Relaxed structures: amorphous Ni84N10P6

A learned potential made each cell by melting and quenching, and DFT then relaxed it at 0 K.

A cell of the glass, with its volume free (10 N, 84 Ni and 6 P atoms), relaxed in r2SCAN:
100
Lattice="10.1902 0 0 0 10.1902 0 0 0 10.1902" pbc="T T T"
Ni 9.797 9.261 0.344
Ni 1.865 10 0.412
Ni 2.859 5.673 0.521
Ni 0.552 6.891 0.492
Ni 0.373 1.738 0.564
N 7.97 9.245 0.623
Ni 8.1 0.923 0.712
Ni 4.807 6.89 0.723
Ni 8.192 7.386 0.69
Ni 4.706 2.474 0.907
Ni 6.17 8.802 1.021
Ni 0.74 4.466 1.051
N 1.634 2.932 1.245
P 7.494 5.289 1.304
Ni 2.65 7.923 1.258
Ni 4.013 0.033 1.37
Ni 8.753 3.365 1.462
Ni 5.465 4.697 1.686
Ni 2.176 1.544 2.249
Ni 6.202 0.587 2.298
Ni 2.951 3.923 2.285
N 4.627 1.427 2.355
Ni 9.305 6.013 2.363
Ni 0.294 8.15 2.417
Ni 8.278 9.34 2.409
Ni 1.575 6.183 2.542
Ni 0.08 0.39 2.66
Ni 3.856 6.206 2.776
Ni 6.491 6.725 2.751
Ni 4.466 8.435 2.83
Ni 2.268 9.505 3.017
Ni 8.124 1.577 3.222
Ni 5.579 2.722 3.287
N 8.996 3.133 3.325
Ni 7.573 4.321 3.353
Ni 0.282 4.195 3.514
Ni 6.479 8.959 3.803
Ni 3.8 1.077 4.001
Ni 8.463 7.582 3.991
P 2.027 2.771 4.093
Ni 5.232 4.958 4.083
Ni 2.446 5.015 4.471
Ni 2.697 7.598 4.532
Ni 0.471 8.995 4.548
Ni 0.403 6.626 4.567
Ni 10.049 2.108 4.673
Ni 8.611 9.93 4.721
Ni 5.108 7.207 4.821
N 5.219 2.04 5.084
Ni 6.505 0.764 5.225
Ni 3.928 3.328 5.219
Ni 7.071 5.958 5.261
P 2.373 9.74 5.296
N 0.814 5.071 5.441
Ni 4.544 9.403 5.351
Ni 6.575 3.266 5.455
Ni 9.169 4.841 5.508
Ni 2.33 1.671 5.92
Ni 6.921 8.549 5.998
Ni 4.266 5.468 6.209
Ni 8.968 7.309 6.225
P 8.56 1.228 6.262
Ni 0.448 0.427 6.378
N 7.512 4.543 6.404
Ni 0.861 3.589 6.585
Ni 1.966 5.936 6.623
Ni 1.074 8.209 6.688
Ni 4.61 1.499 6.797
Ni 3.683 7.748 6.821
Ni 8.448 3.146 7.181
Ni 8.82 9.383 7.18
Ni 5.943 6.864 7.254
Ni 2.816 9.89 7.469
Ni 3.353 3.64 7.647
Ni 5.95 4.316 7.588
Ni 6.875 1.189 7.719
Ni 8.126 5.639 7.726
Ni 5.379 9.454 7.658
N 0.921 6.832 7.891
Ni 1.463 1.709 8.232
N 1.575 3.548 8.295
Ni 9.15 1.171 8.58
Ni 3.986 6.253 8.602
Ni 9.553 7.415 8.626
Ni 0.685 9.69 8.581
P 5.287 2.468 8.717
Ni 1.318 5.315 8.872
Ni 10.003 3.423 9.016
Ni 2.043 7.741 8.993
Ni 7.473 9.122 9.054
Ni 3.585 1.145 9.186
P 5.712 7.82 9.155
Ni 7.303 3.269 9.512
Ni 6.579 5.832 9.57
Ni 3.941 8.959 9.581
Ni 4.708 4.333 9.677
Ni 5.833 0.638 9.836
Ni 2.535 3.274 9.928
Ni 9.023 5.357 9.942
N 8.861 2.349 10.028

A cell of the glass, with its volume free (10 N, 84 Ni and 6 P atoms), relaxed in r2SCAN:
100
Lattice="10.1632 0 0 0 10.1632 0 0 0 10.1632" pbc="T T T"
N 4.063 6.573 0.033
N 7.375 3.56 0.248
Ni 0.767 3.005 0.322
Ni 7.354 0.051 0.846
N 4.477 9.645 0.757
Ni 0.384 0.682 0.877
Ni 7.469 5.248 0.922
Ni 9.955 6.974 0.889
Ni 7.639 7.658 1.007
Ni 4.734 5.168 1.147
P 9.287 9.082 1.056
Ni 4.932 1.155 1.243
Ni 2.179 4.878 1.189
Ni 8.462 2.46 1.285
Ni 2.46 1.496 1.488
Ni 6.109 3.161 1.509
Ni 1.459 8.696 1.555
Ni 9.742 4.664 1.679
Ni 3.512 7.232 1.705
Ni 5.552 8.554 1.692
N 1.896 3.199 1.923
Ni 3.466 9.67 2.337
Ni 3.799 3.277 2.368
Ni 9.044 0.519 2.621
P 6.995 1.295 2.6
Ni 0.338 2.486 2.701
Ni 6.265 6.509 2.739
Ni 1.03 6.315 2.851
Ni 8.625 6.391 2.982
Ni 7.359 8.97 3.132
Ni 7.5 4.334 3.203
Ni 9.872 8.436 3.219
Ni 1.275 0.255 3.338
P 5.352 4.576 3.279
Ni 3.573 5.792 3.531
Ni 5.321 0.21 3.592
Ni 1.887 4.063 3.613
Ni 2.483 8.049 3.747
Ni 5.696 2.503 3.823
Ni 4.845 8.01 3.922
Ni 3.222 1.611 4.036
Ni 8.381 2.347 4.15
Ni 9.863 4.561 4.157
N 0.878 7.497 4.382
Ni 9.023 0.054 4.871
Ni 3.845 3.73 4.943
Ni 7.265 7.372 4.936
N 7.564 9.18 4.922
N 1.948 0.655 5.056
Ni 0.478 1.828 5.14
Ni 5.442 5.87 5.08
Ni 1.858 6.125 5.22
Ni 3.464 9.732 5.194
Ni 9.621 6.83 5.28
Ni 7.87 5.1 5.439
Ni 0.974 9.1 5.425
Ni 5.904 9.319 5.639
Ni 6.063 3.627 5.827
Ni 5.009 1.397 5.915
P 9.335 3.438 5.921
Ni 3.806 7.577 6.042
Ni 1.587 3.935 6.072
Ni 8.259 1.617 6.617
Ni 3.708 5.337 6.606
Ni 8.233 8.875 6.648
Ni 2.444 1.385 6.725
P 7.975 6.621 6.999
Ni 9.81 5.172 7.208
Ni 0.087 0.21 7.302
Ni 4.189 3.241 7.425
Ni 4.391 9.589 7.412
Ni 7.762 3.852 7.518
Ni 6.004 5.533 7.507
P 6.212 2.346 7.576
Ni 1.838 6.182 7.64
Ni 9.975 7.628 7.604
Ni 6.213 7.888 7.627
Ni 2.166 8.992 7.552
Ni 6.652 0.266 7.829
Ni 0.083 2.725 7.763
N 8.509 0.154 7.878
Ni 2.024 3.831 8.432
N 3.026 2.227 8.479
Ni 4.008 7.51 8.487
N 1.36 7.704 8.498
Ni 4.627 1.28 8.797
Ni 1.629 1.199 9.029
Ni 3.912 5.197 9.002
Ni 8.328 6.313 9.097
Ni 8.217 8.882 9.114
Ni 9.051 1.225 9.274
Ni 5.964 3.781 9.283
Ni 8.895 3.823 9.496
Ni 0.492 5.291 9.547
Ni 0.579 9.066 9.461
Ni 5.609 9.243 9.563
Ni 5.894 6.746 9.835
Ni 3.022 9.557 9.906
Ni 2.123 7.029 10.005
Ni 3.659 3.03 10.101

A cell of the glass, with its volume free (10 N, 84 Ni and 6 P atoms), relaxed in r2SCAN:
100
Lattice="10.1673 0 0 0 10.1673 0 0 0 10.1673" pbc="T T T"
Ni 1.697 9.715 0.021
Ni 9.709 5.494 0.209
N 3.341 5.849 0.232
P 6.729 7.538 0.239
Ni 3.012 1.771 0.348
Ni 2.84 7.606 0.323
N 4.768 2.417 0.491
Ni 8.917 7.87 0.462
N 10.127 9.325 0.539
Ni 6.096 0.899 0.559
Ni 6.397 3.349 0.602
Ni 3.846 4.067 0.567
Ni 7.479 5.507 0.623
Ni 5.142 6.143 0.657
N 7.747 1.8 0.884
Ni 8.78 3.366 1.029
Ni 8.759 0.214 1.21
N 4.99 9.756 1.492
N 0.327 2.993 1.6
Ni 0.767 7.005 1.57
Ni 6.837 9.022 1.747
Ni 1.064 4.601 1.889
Ni 3.033 5.955 2.078
Ni 4.621 8.044 2.145
Ni 3.191 10.099 2.107
Ni 1.455 1.689 2.232
Ni 0.643 9.485 2.241
Ni 4.539 2.436 2.283
Ni 6.761 6.653 2.591
Ni 7.616 1.748 2.726
Ni 7.197 4.241 2.685
Ni 9.091 5.642 2.726
Ni 4.988 4.82 2.81
Ni 8.826 8.144 2.833
Ni 5.491 0.365 3.091
Ni 2.267 7.987 3.161
Ni 9.77 3.184 3.279
Ni 2.795 3.696 3.29
Ni 9.809 0.888 3.813
P 0.337 6.965 3.752
Ni 4.267 6.713 4.147
N 6.713 1.106 4.243
Ni 5.96 2.821 4.229
Ni 3.978 9.126 4.249
Ni 1.836 0.051 4.303
P 1.497 2.289 4.343
Ni 2.116 5.795 4.27
Ni 6.154 8.111 4.312
Ni 3.665 1.596 4.369
Ni 7.857 9.761 4.371
Ni 8.226 4.223 4.735
Ni 6.305 5.517 4.671
Ni 10.14 8.833 4.826
Ni 8.283 7.025 4.926
Ni 4.317 4.136 5.094
Ni 7.945 1.923 5.313
Ni 0.004 5.415 5.305
Ni 5.703 0.263 5.552
Ni 2.204 7.908 5.623
Ni 10.042 2.885 5.657
Ni 2.013 4.058 5.825
N 8.516 8.734 5.819
Ni 3.387 10.067 6.218
Ni 1.96 1.731 6.346
Ni 3.578 5.962 6.275
Ni 4.683 8.096 6.266
Ni 4.437 2.114 6.588
Ni 6.542 3.66 6.594
Ni 8.196 5.419 6.734
Ni 8.843 0.137 6.819
Ni 6.986 8.517 6.806
Ni 5.926 6.183 6.889
Ni 1.097 9.689 7.012
Ni 9.572 7.796 7.085
Ni 1.438 6.075 7.233
P 8.618 2.52 7.326
P 4.545 4.204 7.348
N 1.384 7.93 7.324
Ni 6.756 1.34 7.52
Ni 0.283 3.989 7.687
Ni 5.083 9.971 7.867
Ni 0.314 1.525 8.125
Ni 3.012 8.386 8.097
Ni 2.645 3.402 8.24
Ni 2.933 0.719 8.348
P 9.637 5.87 8.306
Ni 3.814 5.9 8.601
Ni 7.69 6.84 8.588
Ni 5.346 7.749 8.724
Ni 8.238 4.074 8.838
Ni 6.013 4.847 8.847
Ni 4.977 2.387 8.854
Ni 9.599 9.645 9.011
N 1.837 1.952 9.078
Ni 0.77 7.537 9.108
Ni 7.171 9.39 9.139
Ni 8.312 1.581 9.334
Ni 1.759 5.311 9.698
Ni 0.785 3.091 10.022
Ni 4.188 9.544 10.033

A cell of the glass, with its volume free (10 N, 84 Ni and 6 P atoms), relaxed in r2SCAN:
100
Lattice="10.1563 0 0 0 10.1563 0 0 0 10.1563" pbc="T T T"
Ni 9.804 8.284 0.406
Ni 3.863 8.483 0.381
Ni 5.844 1.886 0.478
Ni 4.791 4.183 0.536
P 5.695 7.33 0.504
Ni 1.335 6.473 0.702
Ni 7.806 4.076 0.779
Ni 7.966 9.685 0.971
Ni 2.11 0.093 1.076
Ni 2.36 4.328 1.308
Ni 7.781 7.166 1.449
Ni 8.544 1.824 1.507
Ni 0.986 2.261 1.503
Ni 3.702 6.382 1.571
Ni 4.559 0.21 1.706
Ni 10.108 4.463 1.681
P 1.339 8.349 1.733
Ni 3.577 2.355 1.797
Ni 5.993 5.671 1.933
Ni 10.152 0.005 2.305
Ni 5.998 8.535 2.344
Ni 6.193 3.299 2.412
Ni 9.9 6.789 2.402
N 8.312 0.162 2.672
Ni 6.612 0.897 2.757
Ni 3.183 8.552 2.76
P 8.413 3.386 3.01
N 3.938 1.129 3.134
Ni 4.056 4.529 3.127
Ni 8.09 5.468 3.11
Ni 1.813 5.881 3.103
Ni 8.573 8.591 3.305
Ni 2.179 0.788 3.432
Ni 2.013 3.386 3.547
Ni 10.148 2.08 3.6
Ni 4.74 6.802 3.664
Ni 0.909 8.376 3.844
Ni 10.093 4.432 4.127
N 5.674 8.266 4.128
Ni 4.825 9.928 4.111
Ni 4.821 2.343 4.174
Ni 6.112 4.802 4.352
Ni 8.317 0.626 4.464
Ni 7.065 7.183 4.527
Ni 7.196 2.727 4.662
Ni 9.619 6.627 4.785
Ni 2.752 7.306 4.766
Ni 0.402 0.142 5.09
P 3.361 3.488 5.38
Ni 1.894 5.149 5.377
Ni 2.708 9.62 5.475
Ni 1.565 2.148 5.61
Ni 4.288 5.522 5.64
Ni 9.434 2.766 5.695
Ni 8.12 4.792 5.761
Ni 6.1 0.869 5.911
Ni 5.008 8.178 5.903
Ni 8.666 8.541 5.885
N 8.168 6.677 5.962
N 4.401 10.081 6.028
Ni 0.925 7.986 6.335
Ni 5.391 3.428 6.406
Ni 3.721 1.564 6.605
N 0.002 9.532 6.692
N 1.339 6.252 6.786
Ni 6.495 6.254 6.781
Ni 8.912 0.695 6.873
Ni 0.145 4.783 6.895
Ni 7.553 2.688 7.081
N 4.74 6.637 7.07
Ni 2.966 7.123 7.179
Ni 2.343 3.62 7.382
Ni 1.416 0.406 7.519
N 7.217 0.894 7.476
Ni 6.985 9.239 7.575
Ni 8.651 6.597 7.731
Ni 3.967 9.485 7.717
Ni 0.062 2.519 7.889
Ni 4.713 5.111 8.141
Ni 5.659 1.111 8.315
Ni 9.565 8.886 8.288
Ni 0.78 6.698 8.469
Ni 5.247 7.634 8.539
Ni 8.59 4.267 8.556
Ni 4.217 2.804 8.719
Ni 6.407 3.492 8.959
Ni 7.931 1.334 9.241
Ni 1.837 8.71 9.236
N 1.911 0.407 9.358
P 2.963 4.382 9.396
Ni 0.783 4.463 9.414
Ni 3.141 6.498 9.423
Ni 7.65 7.974 9.41
Ni 1.927 2.282 9.46
Ni 6.756 5.759 9.508
Ni 3.752 0.665 9.643
Ni 0.062 0.599 9.845
P 9.596 2.802 9.998
Ni 5.919 9.584 9.968
Ni 9.176 6.024 10.094

A cell of the glass, with its volume free (10 N, 84 Ni and 6 P atoms), relaxed in r2SCAN:
100
Lattice="10.1708 0 0 0 10.1708 0 0 0 10.1708" pbc="T T T"
Ni 1.788 7.212 0.174
Ni 4.299 0.642 0.495
N 9.712 2.086 0.501
Ni 1.904 4.476 0.453
Ni 5.601 6.36 0.511
Ni 8.127 8.916 0.83
Ni 8.092 3.024 0.923
Ni 0.579 9.141 1.02
Ni 7.876 6.494 1.144
Ni 10.116 5.593 1.437
Ni 6.844 0.653 1.477
Ni 4.282 4.538 1.494
N 8.403 4.779 1.593
N 1.756 6.043 1.585
Ni 5.648 8.478 1.613
Ni 2.909 2.619 1.725
Ni 3.558 6.72 1.739
Ni 3.115 9.118 1.667
Ni 5.403 2.495 1.799
Ni 9.398 0.769 1.899
Ni 0.413 2.957 1.923
Ni 6.607 4.576 2.101
Ni 1.593 0.67 2.344
N 7.425 7.952 2.282
Ni 9.25 8.146 2.74
Ni 1.984 4.673 2.819
Ni 1.589 7.558 2.783
Ni 4.005 0.959 2.996
Ni 7.58 2.267 3.174
Ni 8.879 4.273 3.272
P 4.196 8.139 3.375
P 6.111 0.689 3.505
Ni 5.081 6.099 3.534
Ni 7.579 6.491 3.523
Ni 2.036 2.402 3.837
Ni 4.137 3.662 3.771
Ni 6.409 8.555 3.834
Ni 8.209 0.037 3.864
Ni 9.86 1.876 3.96
Ni 0.119 6.08 4.077
N 0.342 7.887 4.115
Ni 0.413 9.733 4.118
Ni 2.765 9.523 4.23
Ni 6.612 4.003 4.535
Ni 0.599 3.904 4.727
Ni 2.785 5.735 4.692
N 6.531 5.807 4.859
Ni 4.99 9.944 5.131
Ni 9.02 8.038 5.239
Ni 3.578 1.6 5.321
Ni 6.708 1.669 5.405
Ni 8.362 5.461 5.501
Ni 1.596 7.651 5.483
Ni 8.647 3.066 5.641
Ni 4.149 7.704 5.622
Ni 1.296 1.167 5.746
P 5.045 3.137 5.789
Ni 5 5.334 5.823
Ni 9.144 0.75 5.913
Ni 2.707 3.718 5.988
Ni 7.177 9.54 5.986
Ni 6.577 7.183 6.096
Ni 0.804 5.515 6.466
N 7.989 8.112 6.742
Ni 0.485 9.287 6.714
Ni 2.926 9.755 6.65
Ni 0.533 3.074 6.975
Ni 3.022 5.996 7.09
Ni 4.982 1.509 7.251
P 9.129 4.557 7.304
Ni 6.983 3.597 7.456
Ni 9.028 6.806 7.484
Ni 5.309 9.115 7.496
Ni 7.557 1.148 7.66
Ni 4.464 4.007 7.728
Ni 2.592 1.739 7.773
P 3.437 7.988 7.835
Ni 0.155 0.992 8.018
Ni 5.22 6.537 8.043
Ni 1.303 7.491 8.046
Ni 8.46 9.16 8.168
N 5.995 0.508 8.322
Ni 2.155 4.123 8.305
Ni 9.106 2.963 8.881
Ni 0.312 5.357 8.952
P 0.24 9.227 9.064
Ni 8.015 5.24 9.154
Ni 7.049 7.449 9.186
N 7.297 3.491 9.325
Ni 2.362 9.674 9.251
N 2.979 1.253 9.509
Ni 6.244 1.939 9.548
Ni 3.648 5.603 9.511
Ni 3.759 2.913 9.729
Ni 5.738 4.31 9.725
Ni 6.272 9.609 9.69
Ni 8.728 0.727 9.819
Ni 9.532 7.375 9.789
Ni 4.251 8.138 9.828
Ni 1.324 1.901 10.055

A cell of the glass, with its volume free (10 N, 84 Ni and 6 P atoms), relaxed in r2SCAN:
100
Lattice="10.1661 0 0 0 10.1661 0 0 0 10.1661" pbc="T T T"
Ni 4.543 6.363 0.132
Ni 2.35 7.343 0.07
Ni 6.4 7.974 0.103
P 8.334 8.963 0.068
Ni 7.971 1.017 0.189
Ni 1.628 0.741 0.431
Ni 8.428 6.703 0.585
Ni 2.645 5.117 1.033
Ni 6.748 4.814 1.113
Ni 5.824 0.059 1.167
Ni 3.358 2.417 1.345
P 7.954 2.965 1.288
Ni 5.747 2.476 1.351
N 0.912 4.944 1.444
Ni 9.71 9.777 1.481
Ni 3.542 10.113 1.623
Ni 9.313 4.625 1.671
Ni 1.239 3.23 1.795
Ni 1.596 8.834 1.868
Ni 5.8 6.954 2.026
Ni 7.501 8.677 2.13
Ni 4.56 4.744 2.176
Ni 0.945 6.579 2.178
Ni 3.472 7.389 2.27
Ni 9.62 1.791 2.412
N 4.544 2.962 2.696
Ni 1.844 1.156 2.787
Ni 7.244 1.444 2.821
Ni 7.812 6.067 2.893
Ni 5.22 9.022 3.123
Ni 4.62 1.215 3.336
Ni 9.38 7.79 3.32
P 8.576 10.056 3.402
Ni 8.419 3.512 3.629
Ni 3.039 3.16 3.766
Ni 5.96 3.468 3.757
Ni 2.871 9.406 3.802
Ni 2.804 5.653 3.879
Ni 9.844 5.41 3.969
Ni 5.533 5.872 4.002
Ni 0.502 9.817 3.955
Ni 0.662 3.085 4.221
Ni 1.352 7.543 4.375
Ni 6.981 7.695 4.496
Ni 6.656 0.368 4.803
N 1.944 4.199 4.831
Ni 9.167 1.455 4.938
Ni 4.199 7.736 4.942
N 5.655 8.971 4.918
Ni 7.553 5.19 5.039
N 4.125 5.937 5.102
Ni 2.123 1.129 5.211
Ni 8.695 9.133 5.354
Ni 4.472 2.263 5.513
Ni 7.238 2.64 5.581
Ni 4.303 10.04 5.687
Ni 9.252 6.872 5.75
Ni 1.229 5.516 5.898
Ni 9.34 3.911 5.997
Ni 5.127 4.658 5.997
P 0.339 0.151 6.12
N 0.937 7.35 6.227
Ni 2.202 8.836 6.276
Ni 2.413 3.451 6.433
N 5.766 3 6.564
Ni 6.348 8.943 6.629
Ni 3.444 6.274 6.781
Ni 6.968 6.656 6.76
Ni 8.234 0.355 7.148
Ni 5.847 1.269 7.272
Ni 0.753 1.869 7.316
Ni 10.144 8.592 7.317
Ni 3.126 1.184 7.406
Ni 7.069 4.284 7.396
N 8.958 4.332 7.773
Ni 4.43 3.241 7.865
P 4.291 9.647 7.941
Ni 8.658 2.509 7.983
Ni 0.628 4.264 8.042
Ni 1.426 6.875 8.001
Ni 9.129 6.162 8.08
P 4.887 5.394 8.218
Ni 5.103 7.615 8.174
Ni 8.011 8.226 8.26
N 7.344 1.28 8.508
Ni 2.782 5.13 8.801
Ni 2.167 9.227 8.774
Ni 9.944 0.165 8.997
Ni 6.32 9.914 8.968
N 0.957 1.577 9.134
Ni 6.739 5.979 9.103
Ni 2.343 2.765 9.212
Ni 6.54 2.722 9.336
Ni 4.332 1.23 9.617
Ni 8.456 4.368 9.59
Ni 0.115 8.038 9.805
Ni 0.511 5.656 9.991
Ni 9.976 2.54 10.142
Ni 4.559 3.993 10.055
Ni 4.191 8.823 10.062
